Relaxed structures from a DFT study of Cl at the Σ3 (112)[1-10] symmetric tilt grain boundary in fcc Ir

They can include metastable forms and reference structures, such as a clean host or a free molecule. Learned potentials proposed many of the starting structures, and made any amorphous part.

A bicrystal and its third vector (ClIr127), relaxed in r2SCAN:
128
Lattice="5.4376 6.6597 -0.0035 -5.4376 6.6597 -0.0068 0.0076 -0.0198 25.5981" pbc="T T T"
Ir -0.68 1.607 0.541
Ir -3.401 8.268 0.532
Ir -0.68 8.268 0.539
Ir 2.036 8.267 0.538
Ir -4.757 6.096 1.38
Ir -2.041 6.103 1.382
Ir 0.675 6.097 1.377
Ir 3.397 6.101 1.379
Ir -0.683 3.863 2.009
Ir 2.036 3.863 2.005
Ir -0.68 10.523 2.004
Ir 2.041 10.523 2.008
Ir 0.678 1.666 2.839
Ir -2.039 8.324 2.834
Ir 0.679 8.326 2.839
Ir 3.397 8.318 2.84
Ir -3.403 6.099 3.711
Ir -0.679 6.099 3.713
Ir 2.041 6.099 3.697
Ir 4.754 6.098 3.701
Ir -2.04 3.877 4.394
Ir 0.68 3.88 4.388
Ir -2.04 10.54 4.395
Ir 0.677 10.54 4.39
Ir -0.682 1.67 5.221
Ir -3.398 8.334 5.205
Ir -0.681 8.334 5.214
Ir 2.038 8.329 5.219
Ir -4.751 6.114 6.027
Ir -2.043 6.121 6.047
Ir 0.671 6.113 6.024
Ir 3.397 6.117 6.054
Ir -0.68 3.883 6.747
Ir 2.044 3.883 6.743
Ir -0.687 10.543 6.742
Ir 2.035 10.542 6.746
Ir 0.679 1.667 7.566
Ir -2.04 8.317 7.571
Ir 0.681 8.324 7.571
Ir 3.396 8.314 7.584
Ir -3.416 6.112 8.392
Ir -0.679 6.11 8.384
Ir 2.044 6.106 8.394
Ir 4.753 6.103 8.384
Ir -2.044 3.895 9.085
Ir 0.705 3.923 9.087
Ir -2.038 10.557 9.091
Ir 0.655 10.569 9.089
Ir -0.647 1.734 9.896
Ir -3.393 8.325 9.93
Ir -0.679 8.303 9.933
Ir 2.015 8.351 9.907
Ir -4.781 6.14 10.819
Ir -2.069 6.118 10.783
Ir 0.658 6.119 10.762
Ir -0.674 3.91 11.41
Ir 2.02 3.852 11.409
Ir -0.652 10.463 11.42
Ir 2.046 10.543 11.412
Cl 3.653 6.28 11.462
Ir 0.696 8.349 12.247
Ir 0.696 1.738 12.266
Ir -2.035 8.36 12.251
Ir 3.415 8.442 12.269
Ir 0.701 5.024 13.331
Ir 0.696 11.662 13.346
Ir -2.03 5.022 13.352
Ir 3.419 4.964 13.385
Ir -3.388 7.188 14.171
Ir -0.667 7.19 14.176
Ir 2.052 7.195 14.19
Ir 4.785 7.206 14.208
Ir -2.027 2.769 14.826
Ir 0.692 2.768 14.816
Ir -2.026 9.417 14.824
Ir 0.694 9.416 14.815
Ir -3.383 4.963 15.66
Ir -0.666 4.966 15.653
Ir 2.049 4.958 15.66
Ir -0.655 11.615 15.673
Ir -4.743 7.184 16.508
Ir -2.026 7.182 16.507
Ir 0.693 7.182 16.51
Ir 3.411 7.185 16.513
Ir -0.666 2.747 17.207
Ir 2.054 2.743 17.205
Ir -0.666 9.4 17.207
Ir 2.053 9.403 17.206
Ir -2.026 4.954 18.033
Ir 0.694 4.953 18.029
Ir 3.411 4.956 18.04
Ir 0.693 11.615 18.032
Ir -3.384 7.172 18.84
Ir -0.666 7.17 18.845
Ir 2.052 7.172 18.85
Ir 4.773 7.172 18.852
Ir -2.025 2.745 19.562
Ir 0.694 2.746 19.558
Ir -2.025 9.404 19.559
Ir 0.693 9.405 19.559
Ir -3.382 4.961 20.383
Ir -0.667 4.96 20.384
Ir 2.053 4.961 20.382
Ir -0.666 11.621 20.382
Ir -4.743 7.172 21.198
Ir -2.025 7.171 21.206
Ir 0.693 7.171 21.205
Ir 3.412 7.172 21.203
Ir -0.666 2.729 21.9
Ir 2.053 2.729 21.896
Ir -0.666 9.389 21.896
Ir 2.054 9.389 21.896
Ir -2.025 4.956 22.761
Ir 0.694 4.955 22.755
Ir 3.413 4.956 22.762
Ir 0.694 11.616 22.755
Ir -3.383 7.153 23.583
Ir -0.667 7.154 23.59
Ir 2.053 7.153 23.588
Ir 4.772 7.153 23.588
Ir -2.025 2.73 24.226
Ir 0.694 2.731 24.221
Ir -2.025 9.39 24.221
Ir 0.693 9.39 24.22
Ir -3.385 4.896 25.061
Ir -0.665 4.896 25.061
Ir 2.053 4.896 25.058
Ir -0.666 11.556 25.057
